Relaxed point defects in Si5As6O25 (P-1)

Each is one defect in a periodic cell, named by the atoms that it adds and removes. Nearby atoms may have rearranged, and its site needn't be the most stable one. Unless it was free, the lattice is the bulk crystal's, which may come from another functional.

One O vacancy (As18O74Si15), relaxed in r2SCAN:
107
Lattice="-6.2145 -7.4398 -0.0362 -9.5396 4.4136 -6.7976 16.2087 -14.6718 0.0382" pbc="T T T"
Si -2.873 -10.336 -6.791
Si -6.23 -2.93 -6.796
Si -9.568 4.117 -6.787
O -9.679 2.455 -6.736
O -3.143 -12.13 -6.593
O -6.484 -4.718 -6.586
As 1.444 -14.824 -6.321
O 3.32 -11.793 -6.293
As -1.761 -7.34 -6.275
O -9.703 -4.471 -6.318
O -0.108 -4.426 -6.279
As -5.1 0.061 -6.268
O -4.426 -9.991 -6.207
O 5.198 -9.922 -6.2
O -7.794 -2.601 -6.235
O -6.833 -9.203 -5.992
O -7.884 -6.843 -6.025
O 1.664 -6.802 -5.978
O 5.025 -14.152 -5.948
O 2.752 -9.142 -5.948
O -10.206 -1.83 -5.942
Si -5.835 -10.431 -5.65
As -8.409 -8.551 -5.672
Si 3.76 -10.361 -5.62
As 1.151 -8.512 -5.628
Si -9.191 -3.044 -5.643
As -11.802 -1.174 -5.63
O 0.622 -13.641 -5.305
O -2.849 -6.406 -5.347
O -6.147 1.012 -5.309
O 2.805 -15.134 -5.159
O -0.547 -7.778 -5.153
O -3.879 -0.379 -5.151
O 7.199 -10.367 -5.05
O -2.321 -10.304 -5.07
O -5.68 -2.881 -5.079
O 3.844 -17.558 -5.042
O 0.55 -10.171 -5.032
O -2.796 -2.773 -5.031
As -0.916 -10.486 -4.218
As 8.615 -10.444 -4.178
As -4.272 -3.086 -4.24
O -9.157 -3.403 -4.051
O 3.776 -10.684 -4.024
O 0.358 -3.316 -4.013
O 4.99 -15.57 -3.871
O -7.859 -8.242 -3.941
O 1.666 -8.226 -3.898
Si 0.528 -13.171 -3.771
Si -2.882 -5.826 -3.819
O -4.089 -4.72 -3.781
Si 10.047 -13.148 -3.714
O -0.712 -12.082 -3.679
O 8.833 -12.048 -3.639
O -1.464 -5.174 -3.466
O -4.75 2.185 -3.385
O 1.902 -12.468 -3.318
O 1.169 -5.635 -3.157
O -8.342 -5.667 -3.059
Si -0.046 -4.544 -3.078
O 4.527 -12.956 -3.023
Si 3.33 -11.834 -3.001
Si -9.566 -4.571 -3.047
O -1.21 -9.476 -2.902
O 8.304 -9.444 -2.866
O -4.533 -2.121 -2.897
O 0.105 -14.363 -2.785
O -3.296 -6.979 -2.794
O 9.647 -14.341 -2.733
As 1.364 -7.228 -2.579
As -1.954 0.143 -2.553
As 4.703 -14.585 -2.549
O 3.227 -14.905 -1.759
O -0.112 -7.508 -1.773
O -3.407 -0.187 -1.752
O 6.107 -14.786 -1.701
O -6.753 -7.436 -1.721
O 2.767 -7.377 -1.724
O -2.278 -2.563 -1.684
O 4.32 -17.299 -1.645
O 0.99 -9.889 -1.634
O 6.599 -18.687 -1.468
O 3.311 -11.242 -1.471
O -0.074 -4.098 -1.499
As -0.721 -9.174 -1.169
Si -3.256 -7.249 -1.192
Si 6.277 -7.244 -1.155
As 12.189 -16.553 -1.104
Si 9.628 -14.653 -1.132
As 8.846 -9.127 -1.13
O -2.33 -8.538 -0.874
O 10.638 -15.86 -0.77
O -1.236 -10.882 -0.819
O 8.334 -10.838 -0.778
O 7.269 -8.481 -0.802
O 11.732 -18.212 -0.745
O 8.221 -15.091 -0.568
O 4.869 -7.672 -0.58
O -4.707 -7.504 -0.577
As -1.133 -3.139 -0.582
As 5.536 -17.741 -0.523
O 0.55 -13.251 -0.516
O 10.12 -13.212 -0.477
As 2.214 -10.338 -0.526
O -2.709 -5.855 -0.54
O 6.931 -12.96 -0.202
O 3.564 -5.545 -0.188
